Relaxed structures from a DFT study of interstitial Pt at the coherent twin boundary on (111) in Ge (Fd-3m)

They can include metastable forms, forms that only their symmetry keeps from distorting, and reference structures, such as a clean host or a free molecule. Many lattices were held, and may come from another functional. Learned potentials proposed many of the starting structures, and made any amorphous part.

A periodic cell with the fault and a point defect at one site (240 Ge and 1 Pt atoms), relaxed in r2SCAN:
241
Lattice="12.0491 -6.9566 0 0 13.9131 0 0 0 32.8123" pbc="T T T"
Ge 6.019 -3.476 2.441
Ge 10.023 -3.469 2.423
Ge 4.012 -0.017 2.42
Ge 8.033 0 2.441
Ge 12.031 0.011 2.422
Ge 1.963 3.505 2.416
Ge 6.037 3.491 2.42
Ge 10.036 3.483 2.441
Ge 4.017 6.959 2.441
Ge 8.032 6.962 2.439
Ge 12.047 6.955 2.441
Ge 2.004 10.434 2.44
Ge 3.993 2.334 3.129
Ge 12.02 -4.633 3.237
Ge 1.99 5.822 3.236
Ge 8.028 -4.633 3.258
Ge 6.027 -1.157 3.26
Ge 10.041 -1.159 3.263
Ge 8.033 2.317 3.26
Ge 12.044 2.322 3.258
Ge 6.028 5.801 3.265
Ge 10.039 5.801 3.262
Ge 4.014 9.277 3.262
Ge 2.008 12.751 3.265
Ge 4.102 2.26 5.534
Ge 8.036 -4.641 5.715
Ge 12.019 -4.641 5.684
Ge 6.058 -1.176 5.717
Ge 10.065 -1.175 5.723
Ge 8.062 2.297 5.717
Ge 1.993 5.826 5.682
Ge 6.083 5.802 5.725
Ge 10.056 5.797 5.719
Ge 0.002 9.272 5.715
Ge 4.023 9.261 5.72
Ge 2.031 12.699 5.726
Ge 4.056 -2.336 6.546
Ge 8.06 -2.333 6.543
Ge 1.937 1.105 6.457
Ge 6.055 1.141 6.525
Ge 10.065 1.143 6.543
Ge 0.03 4.621 6.543
Ge 8.067 4.612 6.545
Ge 4.025 4.731 6.454
Ge 2.006 8.125 6.543
Ge 6.039 8.118 6.545
Ge 10.034 8.114 6.542
Ge 0.004 11.58 6.545
Pt 3.271 2.758 7.783
Ge 4.056 -2.336 9.022
Ge 8.059 -2.333 9.024
Ge 6.055 1.141 9.042
Ge 10.065 1.143 9.024
Ge 0.03 4.621 9.025
Ge 8.067 4.612 9.022
Ge 2.006 8.124 9.025
Ge 6.039 8.118 9.023
Ge 10.034 8.114 9.025
Ge 0.004 11.58 9.023
Ge 1.937 1.105 9.112
Ge 4.026 4.731 9.114
Ge 10.065 -1.175 9.845
Ge 6.083 5.801 9.842
Ge 10.056 5.797 9.848
Ge 4.023 9.261 9.848
Ge 2.032 12.699 9.842
Ge 8.037 -4.641 9.853
Ge 12.019 -4.641 9.883
Ge 6.058 -1.176 9.85
Ge 8.062 2.296 9.85
Ge 1.993 5.825 9.885
Ge 0.002 9.272 9.853
Ge 4.102 2.26 10.034
Ge 8.028 -4.633 12.31
Ge 12.019 -4.634 12.33
Ge 6.027 -1.157 12.307
Ge 10.041 -1.159 12.305
Ge 8.032 2.317 12.307
Ge 12.043 2.322 12.31
Ge 1.99 5.822 12.332
Ge 6.028 5.801 12.303
Ge 10.038 5.8 12.305
Ge 4.013 9.277 12.305
Ge 2.008 12.751 12.302
Ge 3.992 2.334 12.439
Ge 6.018 -3.476 13.126
Ge 10.023 -3.469 13.145
Ge 4.012 -0.017 13.148
Ge 8.033 0 13.126
Ge 12.031 0.011 13.146
Ge 6.037 3.491 13.148
Ge 10.036 3.483 13.126
Ge 4.017 6.959 13.126
Ge 8.032 6.961 13.128
Ge 12.047 6.954 13.126
Ge 2.003 10.434 13.127
Ge 1.962 3.504 13.151
Ge 12.048 -6.957 15.584
Ge 6.02 -3.477 15.585
Ge 10.031 -3.472 15.598
Ge 4.014 -0.01 15.602
Ge 8.031 0.002 15.585
Ge 12.038 0.007 15.599
Ge 1.996 3.486 15.604
Ge 6.032 3.486 15.602
Ge 10.038 3.482 15.585
Ge 4.017 6.959 15.584
Ge 8.032 6.96 15.586
Ge 2.006 10.435 15.586
Ge 10.039 -5.795 16.403
Ge 8.023 -2.315 16.41
Ge 12.037 -2.312 16.417
Ge 2.004 1.159 16.405
Ge 6.022 1.16 16.405
Ge 10.032 1.166 16.41
Ge 4.014 4.641 16.405
Ge 8.037 4.645 16.414
Ge 12.046 4.638 16.403
Ge 2.005 8.116 16.403
Ge 6.022 8.118 16.404
Ge 4.012 11.587 16.414
Ge 10.038 -5.794 18.861
Ge 8.025 -2.314 18.865
Ge 12.041 -2.313 18.87
Ge 2.003 1.162 18.862
Ge 6.021 1.162 18.862
Ge 10.034 1.165 18.865
Ge 4.012 4.642 18.862
Ge 8.032 4.644 18.868
Ge 12.045 4.64 18.86
Ge 2.005 8.118 18.86
Ge 6.021 8.12 18.861
Ge 4.012 11.593 18.868
Ge 8.028 -4.635 19.677
Ge 12.043 -4.635 19.679
Ge 2.003 -1.158 19.678
Ge 6.017 -1.156 19.681
Ge 10.032 -1.154 19.681
Ge 4.011 2.322 19.676
Ge 8.026 2.324 19.681
Ge 12.044 2.322 19.676
Ge 2.003 5.8 19.679
Ge 6.02 5.801 19.677
Ge 10.039 5.801 19.681
Ge 4.011 9.275 19.681
Ge 8.029 -4.634 22.13
Ge 12.045 -4.633 22.132
Ge 2.004 -1.156 22.131
Ge 6.019 -1.155 22.133
Ge 10.034 -1.154 22.134
Ge 4.012 2.323 22.13
Ge 8.027 2.324 22.133
Ge 12.045 2.323 22.13
Ge 2.004 5.802 22.132
Ge 6.02 5.802 22.131
Ge 10.038 5.802 22.134
Ge 4.012 9.278 22.134
Ge 12.045 -6.952 22.951
Ge 6.019 -3.475 22.951
Ge 10.035 -3.474 22.951
Ge 4.01 0.005 22.951
Ge 8.025 0.005 22.952
Ge 12.043 0.004 22.951
Ge 2.003 3.482 22.951
Ge 6.018 3.483 22.951
Ge 10.036 3.482 22.951
Ge 4.011 6.959 22.952
Ge 8.028 6.961 22.951
Ge 2.003 10.438 22.951
Ge 12.046 -6.953 25.427
Ge 6.02 -3.475 25.427
Ge 10.036 -3.475 25.428
Ge 4.01 0.004 25.428
Ge 8.026 0.005 25.427
Ge 12.044 0.004 25.427
Ge 2.003 3.482 25.428
Ge 6.019 3.483 25.427
Ge 10.037 3.482 25.428
Ge 4.012 6.958 25.427
Ge 8.028 6.96 25.428
Ge 2.003 10.438 25.428
Ge 8.029 -4.634 26.249
Ge 12.045 -4.634 26.247
Ge 2.004 -1.156 26.248
Ge 6.019 -1.155 26.246
Ge 10.035 -1.154 26.245
Ge 4.012 2.323 26.249
Ge 8.028 2.324 26.246
Ge 12.046 2.323 26.248
Ge 2.004 5.801 26.247
Ge 6.021 5.802 26.248
Ge 10.039 5.802 26.245
Ge 4.013 9.277 26.245
Ge 8.028 -4.635 28.703
Ge 12.044 -4.635 28.7
Ge 2.003 -1.158 28.702
Ge 6.017 -1.156 28.698
Ge 10.032 -1.154 28.698
Ge 4.011 2.322 28.703
Ge 8.026 2.323 28.698
Ge 12.045 2.321 28.702
Ge 2.003 5.8 28.701
Ge 6.02 5.801 28.702
Ge 10.039 5.801 28.698
Ge 4.012 9.275 28.698
Ge 10.038 -5.794 29.519
Ge 8.025 -2.314 29.514
Ge 12.041 -2.314 29.51
Ge 2.003 1.162 29.517
Ge 6.021 1.162 29.517
Ge 10.034 1.165 29.514
Ge 4.012 4.642 29.517
Ge 8.033 4.644 29.511
Ge 12.045 4.64 29.518
Ge 2.005 8.118 29.519
Ge 6.021 8.119 29.518
Ge 4.012 11.593 29.511
Ge 10.039 -5.795 31.976
Ge 8.023 -2.315 31.97
Ge 12.037 -2.312 31.963
Ge 2.004 1.16 31.974
Ge 6.023 1.16 31.974
Ge 10.032 1.166 31.969
Ge 4.014 4.641 31.974
Ge 8.037 4.645 31.965
Ge 12.047 4.638 31.976
Ge 2.005 8.116 31.976
Ge 6.023 8.118 31.976
Ge 4.012 11.587 31.965
Ge 6.021 -3.477 32.794
Ge 10.031 -3.472 32.782
Ge -0.001 -0.001 32.795
Ge 4.015 -0.01 32.778
Ge 8.031 0.002 32.794
Ge 12.039 0.007 32.781
Ge 1.997 3.486 32.776
Ge 6.033 3.486 32.778
Ge 10.039 3.482 32.794
Ge 4.017 6.959 32.795
Ge 8.032 6.96 32.793
Ge 2.006 10.435 32.793

A periodic cell with the fault and a point defect at one site (240 Ge and 1 Pt atoms), relaxed in r2SCAN:
241
Lattice="12.0491 -6.9566 0 0 13.9131 0 0 0 32.8123" pbc="T T T"
Ge 10.043 -3.482 2.442
Ge 4.018 -0.003 2.446
Ge 8.034 -0.005 2.446
Ge 2.01 3.474 2.446
Ge 6.027 3.474 2.446
Ge 10.043 3.474 2.442
Ge 0.001 6.954 2.443
Ge 4.018 6.952 2.446
Ge 8.036 6.953 2.443
Ge 2.01 10.43 2.441
Ge 6.026 10.43 2.441
Ge 0.002 13.908 2.446
Ge 8.036 -4.64 3.258
Ge 6.027 -1.165 3.259
Ge 10.044 -1.164 3.26
Ge 0.002 2.315 3.26
Ge 4.019 2.316 3.264
Ge 8.037 2.315 3.26
Ge 2.009 5.794 3.26
Ge 6.029 5.794 3.26
Ge 10.043 5.793 3.259
Ge 0.002 9.273 3.258
Ge 4.019 9.273 3.257
Ge 2.012 12.747 3.259
Ge 8.034 -4.639 5.711
Ge 12.047 -4.644 5.713
Ge 6.025 -1.168 5.713
Ge 10.044 -1.167 5.713
Ge 4.017 2.314 5.719
Ge 8.037 2.312 5.713
Ge 2.005 5.795 5.714
Ge 6.03 5.795 5.714
Ge 10.04 5.79 5.713
Ge 0.001 9.274 5.711
Ge 4.018 9.273 5.71
Ge 2.01 12.744 5.713
Ge 8.036 -2.321 6.536
Ge 2.006 1.15 6.528
Ge 6.031 1.15 6.529
Ge 10.048 1.152 6.531
Ge 0.001 4.63 6.539
Ge 4.018 4.641 6.528
Ge 8.036 4.63 6.539
Ge 2.01 8.117 6.53
Ge 6.027 8.117 6.53
Ge 10.038 8.109 6.531
Ge 0.001 11.592 6.536
Ge 4.018 11.588 6.541
Ge 8.035 -2.316 9.014
Ge 2.003 1.155 9.005
Ge 6.031 1.155 9.005
Ge 10.053 1.156 9.008
Ge -0.001 4.63 9.019
Ge 8.036 4.63 9.019
Ge 4.017 4.676 9.004
Ge 2.008 8.127 9.006
Ge 6.027 8.127 9.006
Ge 10.031 8.112 9.008
Ge 0 11.598 9.014
Ge 4.017 11.586 9.022
Ge 12.041 -4.653 9.831
Ge 8.031 -4.633 9.836
Ge 6.023 -1.163 9.839
Ge 10.042 -1.161 9.839
Ge 4.016 2.347 9.763
Ge 8.041 2.304 9.831
Ge 1.997 5.813 9.827
Ge 6.036 5.814 9.827
Ge 10.039 5.795 9.839
Ge 0.002 9.281 9.836
Ge 4.016 9.267 9.849
Ge 2.01 12.75 9.839
Ge 4.017 2.241 12.184
Ge 11.998 -4.718 12.287
Ge 8.032 -4.633 12.292
Ge 6.019 -1.197 12.295
Ge 10.05 -1.179 12.297
Ge 8.086 2.238 12.287
Ge 1.98 5.798 12.278
Ge 6.054 5.799 12.278
Ge 10.033 5.778 12.296
Ge 4.017 9.226 12.31
Ge 0.003 9.28 12.292
Ge 2.014 12.716 12.295
Ge 1.892 3.475 13.045
Ge 6.143 3.475 13.043
Ge 10.038 -3.493 13.119
Ge 8.03 -0.059 13.133
Ge 4.016 -0.031 13.095
Ge 12.039 0.013 13.106
Ge 10.044 3.464 13.119
Ge 4.016 6.896 13.137
Ge 8.042 6.969 13.105
Ge 2.017 10.406 13.12
Ge 6.016 10.406 13.119
Ge 0.002 13.854 13.133
Pt 4.022 3.482 14.366
Ge 6.016 -3.456 15.579
Ge 10.036 -3.472 15.579
Ge 8.043 -0.022 15.593
Ge 4.016 0.053 15.564
Ge 10.045 3.485 15.579
Ge 12.037 6.935 15.592
Ge 0.002 7.008 15.565
Ge 4.016 6.983 15.606
Ge 8.029 7.008 15.565
Ge 2.016 10.457 15.579
Ge 1.886 3.472 15.656
Ge 6.149 3.471 15.659
Ge 10.048 -5.785 16.402
Ge 4.015 -2.277 16.39
Ge 8.029 -2.331 16.408
Ge 11.994 -2.245 16.412
Ge 1.977 1.148 16.421
Ge 6.054 1.148 16.422
Ge 10.032 1.171 16.402
Ge 8.087 4.712 16.413
Ge 2.012 8.148 16.405
Ge 6.018 8.148 16.405
Ge 0.001 11.582 16.408
Ge 4.015 4.716 16.527
Ge 4.016 -2.32 18.853
Ge 8.03 -2.332 18.867
Ge 12.04 -2.314 18.871
Ge 1.995 1.134 18.874
Ge 6.036 1.134 18.875
Ge 10.039 1.153 18.863
Ge 4.015 4.601 18.947
Ge 8.04 4.643 18.871
Ge 2.009 8.111 18.863
Ge 6.022 8.111 18.864
Ge 10.041 8.11 18.862
Ge 0.001 11.581 18.867
Ge 12.045 -4.64 19.68
Ge 6.024 -1.179 19.693
Ge 10.03 -1.164 19.69
Ge 4.015 2.269 19.695
Ge 8.034 2.317 19.68
Ge 12.047 2.307 19.685
Ge 2 5.794 19.694
Ge 6.03 5.794 19.694
Ge 10.049 5.793 19.69
Ge 4.015 9.274 19.677
Ge 8.032 9.264 19.685
Ge 2.006 12.734 19.692
Ge 6.025 -1.171 22.145
Ge 10.036 -1.162 22.143
Ge -0.001 2.317 22.136
Ge 4.017 2.304 22.147
Ge 8.034 2.317 22.136
Ge 2.003 5.798 22.147
Ge 6.03 5.798 22.147
Ge 10.046 5.795 22.144
Ge -0.001 9.269 22.14
Ge 4.017 9.273 22.135
Ge 8.035 9.268 22.14
Ge 2.009 12.743 22.145
Ge 10.039 -3.482 22.96
Ge 0.003 -0.002 22.961
Ge 4.016 -0.014 22.967
Ge 8.028 -0.003 22.961
Ge 12.043 -0.004 22.966
Ge 2.008 3.474 22.957
Ge 6.024 3.474 22.957
Ge 10.042 3.474 22.96
Ge 4.016 6.954 22.959
Ge 8.038 6.952 22.967
Ge 2.007 10.425 22.963
Ge 6.025 10.424 22.963
Ge 10.041 -3.483 25.437
Ge 4.016 -0.008 25.442
Ge 8.032 -0.004 25.438
Ge 12.047 -0.005 25.441
Ge 2.009 3.473 25.435
Ge 6.025 3.473 25.435
Ge 10.042 3.474 25.437
Ge 4.017 6.953 25.436
Ge 8.035 6.952 25.442
Ge 2.008 10.427 25.44
Ge 6.025 10.427 25.439
Ge 0.002 13.91 25.438
Ge 6.027 -1.166 26.259
Ge 10.04 -1.164 26.258
Ge 0.002 2.315 26.257
Ge 4.018 2.314 26.256
Ge 8.034 2.315 26.257
Ge 2.01 5.792 26.256
Ge 6.026 5.792 26.256
Ge 10.044 5.792 26.259
Ge 0 9.271 26.26
Ge 4.018 9.27 26.26
Ge 8.035 9.271 26.26
Ge 2.008 12.747 26.259
Ge 6.026 -1.165 28.712
Ge 10.041 -1.165 28.712
Ge 0.001 2.314 28.711
Ge 4.017 2.314 28.71
Ge 8.034 2.314 28.711
Ge 2.01 5.792 28.71
Ge 6.025 5.791 28.71
Ge 10.043 5.792 28.712
Ge 0.001 9.27 28.713
Ge 4.017 9.27 28.713
Ge 8.034 9.27 28.714
Ge 2.009 12.748 28.712
Ge 8.035 -2.323 29.529
Ge 2.01 1.155 29.527
Ge 6.026 1.155 29.527
Ge 10.042 1.155 29.527
Ge 0.002 4.633 29.527
Ge 4.018 4.633 29.527
Ge 8.034 4.634 29.527
Ge 2.01 8.11 29.527
Ge 6.026 8.11 29.527
Ge 10.044 8.111 29.527
Ge 0.002 11.589 29.528
Ge 4.018 11.59 29.527
Ge 8.035 -2.323 31.984
Ge 2.01 1.155 31.984
Ge 6.026 1.155 31.984
Ge 10.042 1.155 31.983
Ge 0.002 4.633 31.983
Ge 4.018 4.633 31.984
Ge 8.034 4.633 31.983
Ge 2.01 8.11 31.983
Ge 6.026 8.11 31.983
Ge 10.044 8.111 31.983
Ge 0.002 11.59 31.984
Ge 4.018 11.59 31.983
Ge 10.044 -3.482 32.798
Ge 4.019 -0.004 32.801
Ge 8.035 -0.004 32.801
Ge 2.011 3.474 32.801
Ge 6.027 3.474 32.801
Ge 10.043 3.474 32.798
Ge 0.002 6.953 32.799
Ge 4.019 6.952 32.801
Ge 8.036 6.953 32.799
Ge 2.011 10.43 32.798
Ge 6.027 10.43 32.798
Ge 0.003 13.909 32.801

A periodic cell with the fault and a point defect at one site (240 Ge and 1 Pt atoms), relaxed in r2SCAN:
241
Lattice="12.0491 -6.9566 0 0 13.9131 0 0 0 32.8123" pbc="T T T"
Ge 6.026 -3.476 2.444
Ge 10.043 -3.478 2.444
Ge 0.002 0.001 2.444
Ge 4.018 0.001 2.446
Ge 8.034 0.002 2.443
Ge 2.01 3.479 2.446
Ge 6.025 3.479 2.446
Ge 10.041 3.479 2.444
Ge 0.002 6.957 2.444
Ge 4.017 6.957 2.444
Ge 8.033 6.957 2.444
Ge 2.009 10.437 2.444
Ge 8.035 -4.636 3.257
Ge 2.01 -1.157 3.262
Ge 6.027 -1.157 3.262
Ge 10.043 -1.158 3.257
Ge 0.003 2.319 3.262
Ge 4.018 2.32 3.262
Ge 8.034 2.319 3.262
Ge 2.012 5.799 3.262
Ge 6.025 5.799 3.262
Ge 10.043 5.799 3.258
Ge 0.002 9.277 3.257
Ge 4.018 9.277 3.258
Ge 8.034 -4.637 5.709
Ge 2.008 -1.157 5.716
Ge 6.027 -1.157 5.716
Ge 10.043 -1.159 5.71
Ge 0.002 2.317 5.716
Ge 4.017 2.319 5.716
Ge 8.033 2.317 5.717
Ge 2.012 5.798 5.716
Ge 6.023 5.798 5.716
Ge 10.041 5.797 5.711
Ge 0.001 9.276 5.709
Ge 4.017 9.277 5.71
Ge 10.04 -5.797 6.532
Ge 4.018 -2.317 6.529
Ge 8.037 -2.319 6.531
Ge 2.012 1.162 6.542
Ge 6.024 1.162 6.542
Ge 10.046 1.159 6.531
Ge 0.002 4.639 6.529
Ge 4.018 4.636 6.542
Ge 8.035 4.639 6.529
Ge 2.01 8.12 6.531
Ge 6.027 8.121 6.531
Ge -0.001 11.594 6.532
Ge 4.019 -2.315 9.003
Ge 8.041 -2.322 9.008
Ge 2.015 1.163 9.022
Ge 6.022 1.163 9.021
Ge 10.049 1.157 9.007
Ge 0.005 4.637 9.003
Ge 4.019 4.633 9.021
Ge 8.033 4.637 9.003
Ge 12.046 4.635 9.008
Ge 2.01 8.123 9.008
Ge 6.026 8.123 9.008
Ge 10.037 8.114 9.008
Ge 8.034 -4.638 9.84
Ge 12.043 -4.639 9.821
Ge 6.031 -1.164 9.821
Ge 10.048 -1.163 9.827
Ge 8.041 2.317 9.82
Ge 2.008 5.804 9.821
Ge 6.028 5.804 9.821
Ge 10.037 5.794 9.828
Ge 0.001 9.275 9.84
Ge 4.017 9.283 9.828
Ge 2.005 12.749 9.822
Ge 4.017 2.319 9.873
Ge 8.035 -4.637 12.3
Ge 12.04 -4.632 12.271
Ge 6.027 -1.171 12.271
Ge 10.05 -1.163 12.282
Ge 4.018 2.319 12.345
Ge 8.046 2.325 12.27
Ge 2 5.804 12.271
Ge 6.038 5.804 12.27
Ge 10.037 5.794 12.283
Ge 0.002 9.276 12.299
Ge 4.018 9.283 12.282
Ge 2.01 12.741 12.272
Ge 10.041 -3.477 13.117
Ge 0.002 0 13.071
Ge 4.019 -0.033 13.099
Ge 8.035 0 13.069
Ge 1.981 3.495 13.098
Ge 6.054 3.494 13.096
Ge 10.043 3.48 13.116
Ge 0 6.956 13.116
Ge 4.018 6.957 13.069
Ge 8.036 6.956 13.117
Ge 2.011 10.433 13.117
Ge 6.024 10.433 13.116
Ge 4.024 -0.139 15.546
Ge 8.092 -0.029 15.518
Ge 1.888 3.55 15.545
Ge 6.142 3.545 15.543
Ge 12 6.926 15.519
Ge 4.022 7.021 15.517
Ge 6.028 -3.478 15.58
Ge 10.033 -3.483 15.581
Ge 10.047 3.476 15.58
Ge 0.004 6.958 15.58
Ge 8.035 6.961 15.58
Ge 2.001 10.429 15.58
Pt 4.018 2.324 15.99
Ge 8.03 -2.322 16.393
Ge 1.893 1.092 16.43
Ge 6.142 1.081 16.427
Ge 10.05 1.163 16.393
Ge 4.012 4.779 16.429
Ge 2.005 8.114 16.393
Ge 6.033 8.121 16.393
Ge 10.036 8.117 16.393
Ge -0.001 11.588 16.393
Ge 11.991 -2.291 16.456
Ge 8.084 4.665 16.454
Ge 4.011 11.529 16.455
Ge 8.035 -2.319 18.856
Ge 1.981 1.143 18.877
Ge 6.053 1.141 18.875
Ge 10.043 1.157 18.856
Ge -0.001 4.637 18.904
Ge 8.033 4.637 18.903
Ge 12.047 4.637 18.857
Ge 4.016 4.671 18.875
Ge 2.01 8.116 18.856
Ge 6.024 8.118 18.856
Ge 10.04 8.113 18.857
Ge 4.016 11.593 18.904
Ge 4.016 2.318 19.627
Ge 8.032 -4.638 19.673
Ge 12.037 -4.645 19.703
Ge 6.034 -1.168 19.703
Ge 10.034 -1.157 19.69
Ge 8.043 2.311 19.701
Ge 2.007 5.808 19.702
Ge 6.025 5.809 19.702
Ge 10.046 5.799 19.69
Ge 0 9.274 19.673
Ge 4.016 9.267 19.691
Ge 1.997 12.746 19.703
Ge 8.034 -4.638 22.133
Ge 10.035 -1.156 22.145
Ge 4.017 2.319 22.1
Ge 10.047 5.8 22.145
Ge 0.001 9.276 22.133
Ge 4.017 9.268 22.145
Ge 12.043 -4.636 22.152
Ge 6.026 -1.167 22.152
Ge 8.04 2.321 22.151
Ge 2.003 5.802 22.152
Ge 6.03 5.802 22.152
Ge 2.007 12.747 22.152
Ge 10.035 -3.475 22.965
Ge 0.001 0 22.969
Ge 4.016 0.005 22.951
Ge 8.03 0.001 22.969
Ge 12.043 0.003 22.964
Ge 2.013 3.475 22.951
Ge 6.02 3.475 22.951
Ge 10.046 3.48 22.965
Ge 4.016 6.953 22.969
Ge 8.038 6.96 22.965
Ge 2.008 10.428 22.965
Ge 6.025 10.427 22.965
Ge 10.038 -3.477 25.442
Ge 0 0 25.444
Ge 4.016 0.002 25.431
Ge 8.033 0 25.444
Ge 12.047 0.002 25.441
Ge 2.01 3.477 25.431
Ge 6.022 3.477 25.43
Ge 10.044 3.479 25.441
Ge 4.016 6.956 25.444
Ge 8.035 6.958 25.441
Ge 2.008 10.431 25.441
Ge 6.025 10.432 25.441
Ge 8.034 -4.637 26.264
Ge 2.011 -1.159 26.256
Ge 6.023 -1.159 26.256
Ge 10.041 -1.158 26.262
Ge 0.002 2.321 26.256
Ge 4.017 2.319 26.256
Ge 8.033 2.321 26.256
Ge 2.008 5.796 26.256
Ge 6.027 5.796 26.256
Ge 10.042 5.798 26.262
Ge 0.001 9.276 26.264
Ge 4.018 9.275 26.262
Ge 8.033 -4.638 28.716
Ge 2.009 -1.159 28.71
Ge 6.023 -1.159 28.71
Ge 10.041 -1.159 28.715
Ge 0 2.32 28.711
Ge 4.016 2.319 28.71
Ge 8.032 2.32 28.71
Ge 2.008 5.796 28.71
Ge 6.025 5.796 28.711
Ge 10.04 5.797 28.715
Ge 0 9.276 28.716
Ge 4.016 9.276 28.715
Ge 10.043 -5.796 29.528
Ge 4.017 -2.318 29.529
Ge 8.033 -2.317 29.528
Ge 2.009 1.16 29.527
Ge 6.025 1.16 29.527
Ge 10.041 1.16 29.528
Ge 0.001 4.638 29.529
Ge 4.017 4.638 29.527
Ge 8.033 4.638 29.529
Ge 2.009 8.115 29.528
Ge 6.025 8.115 29.528
Ge 0.002 11.596 29.528
Ge 10.042 -5.796 31.985
Ge 4.017 -2.317 31.984
Ge 8.033 -2.318 31.984
Ge 2.009 1.16 31.983
Ge 6.025 1.16 31.983
Ge 10.041 1.16 31.984
Ge 0.001 4.638 31.984
Ge 4.017 4.638 31.983
Ge 8.033 4.638 31.985
Ge 2.009 8.116 31.984
Ge 6.025 8.116 31.984
Ge 0.001 11.595 31.985
Ge 6.026 -3.477 32.8
Ge 10.043 -3.477 32.8
Ge 0.002 0.001 32.8
Ge 4.018 0.002 32.801
Ge 8.034 0.002 32.8
Ge 2.01 3.479 32.801
Ge 6.026 3.479 32.801
Ge 10.042 3.479 32.8
Ge 0.002 6.957 32.8
Ge 4.018 6.957 32.8
Ge 8.034 6.957 32.8
Ge 2.01 10.436 32.8
